Relaxed structures from a DFT study of the gas-phase ligand exchange Co(CH2CHCH2)(CO)3 + Zn(C2H5)2 → Co(C2H5)(CO)3 + Zn(CH2CHCH2)(C2H5)

They can include metastable forms and fragments. Learned potentials proposed many of the starting structures.

A free molecule (5 C, 1 Co, 5 H and 3 O atoms, singlet), relaxed in ωB97X-D3(BJ):
14
pbc="F F F"
Co -0.137 -0.045 -0.632
C 0.375 0.732 1.085
H 1.408 1.081 1.191
H -0.318 1.451 1.537
C 0.144 -0.701 1.465
H -0.689 -0.857 2.163
H -0.18 -1.349 0.549
H 1.041 -1.228 1.815
C 1.461 0.392 -1.301
O 2.453 0.76 -1.731
C -1.555 1.04 -0.695
O -2.403 1.802 -0.757
C -0.641 -1.179 -1.932
O -0.96 -1.898 -2.757

A free molecule (5 C, 10 H and 1 Zn atoms, singlet), relaxed in ωB97X-D3(BJ):
16
pbc="F F F"
Zn 0.08 0.376 -0.024
C -0.045 1.109 -1.829
H -1.005 1.65 -1.917
H -0.12 0.267 -2.541
C 1.114 2.035 -2.232
H 0.997 2.424 -3.259
H 2.087 1.516 -2.196
H 1.194 2.91 -1.565
C 0.163 -0.393 1.778
H 1.183 -0.29 2.185
H -0.518 0.176 2.434
C -0.245 -1.831 1.699
H 0.531 -2.531 1.357
C -1.46 -2.331 1.96
H -2.279 -1.69 2.309
H -1.676 -3.397 1.843

The products' complex (10 C, 1 Co, 15 H, 3 O and 1 Zn atoms, singlet), relaxed in ωB97X-D3(BJ):
30
pbc="F F F"
Co -0.77 -0.565 -0.873
C 0.217 2.526 -0.632
H 0.363 2.824 -1.685
H 0.116 3.453 -0.044
C -1.037 1.711 -0.488
H -1.453 1.65 0.523
C -1.826 1.27 -1.525
H -2.858 0.961 -1.355
H -1.56 1.52 -2.557
C 0.524 -0.314 -2.103
O 1.34 -0.163 -2.885
C 0.243 -1.105 0.472
O 0.805 -1.546 1.368
C -1.704 -1.727 -1.87
O -2.322 -2.484 -2.46
Zn 1.781 1.5 -0.041
C 3.383 0.518 0.481
H 4.248 0.996 -0.013
H 3.323 -0.497 0.05
C 3.627 0.43 1.995
H 2.799 -0.079 2.514
H 3.734 1.428 2.453
H 4.548 -0.131 2.234
C -2.234 -0.913 0.52
H -2.015 -0.26 1.38
H -3.157 -0.522 0.062
C -2.475 -2.337 1.016
H -3.291 -2.359 1.76
H -1.586 -2.768 1.501
H -2.764 -3.02 0.202

The products' complex (10 C, 1 Co, 15 H, 3 O and 1 Zn atoms, singlet), relaxed in ωB97X-V:
30
pbc="F F F"
Co -0.903 -0.572 -0.985
C 0.34 2.345 -0.77
H 0.464 2.485 -1.861
H 0.206 3.36 -0.351
C -0.92 1.555 -0.49
H -1.234 1.537 0.561
C -1.885 1.252 -1.443
H -2.924 1.078 -1.156
H -1.726 1.556 -2.485
C 0.308 -0.352 -2.312
O 1.076 -0.232 -3.146
C 0.22 -1.206 0.238
O 0.881 -1.638 1.066
C -1.971 -1.672 -1.921
O -2.689 -2.365 -2.476
Zn 1.976 1.548 -0.039
C 3.599 0.713 0.651
H 4.464 1.332 0.346
H 3.731 -0.252 0.125
C 3.629 0.482 2.171
H 2.804 -0.172 2.503
H 3.541 1.427 2.735
H 4.569 0.002 2.496
C -2.255 -0.915 0.522
H -1.948 -0.282 1.373
H -3.209 -0.499 0.158
C -2.484 -2.344 1.017
H -3.241 -2.359 1.822
H -1.569 -2.8 1.43
H -2.85 -3.012 0.22

The reactants' complex (10 C, 1 Co, 15 H, 3 O and 1 Zn atoms, singlet), relaxed in ωB97X-D3(BJ):
30
pbc="F F F"
Co -0.214 -1.025 1.25
C -2.489 0.455 -1.362
H -2.592 1.42 -0.855
H -2.551 0.453 -2.454
C -2.368 -0.698 -0.666
H -2.325 -1.631 -1.247
C -2.207 -0.84 0.805
H -2.754 -1.722 1.168
H -2.582 0.047 1.334
C -0.366 -2.628 0.507
O -0.518 -3.657 0.031
C -0.623 -1.127 3.035
O -0.927 -1.179 4.13
C 1.577 -1.077 1.283
O 2.717 -1.113 1.288
Zn 0.04 0.003 -0.845
C -0.149 1.083 1.172
H -0.941 1.289 1.904
H -0.539 1.632 0.278
C 1.144 1.784 1.599
H 1.517 1.389 2.557
H 1.952 1.656 0.861
H 0.994 2.87 1.73
C 1.072 0.437 -2.462
H 0.842 1.474 -2.764
H 0.713 -0.198 -3.292
C 2.588 0.262 -2.285
H 2.984 0.906 -1.482
H 3.152 0.509 -3.202
H 2.852 -0.775 -2.016
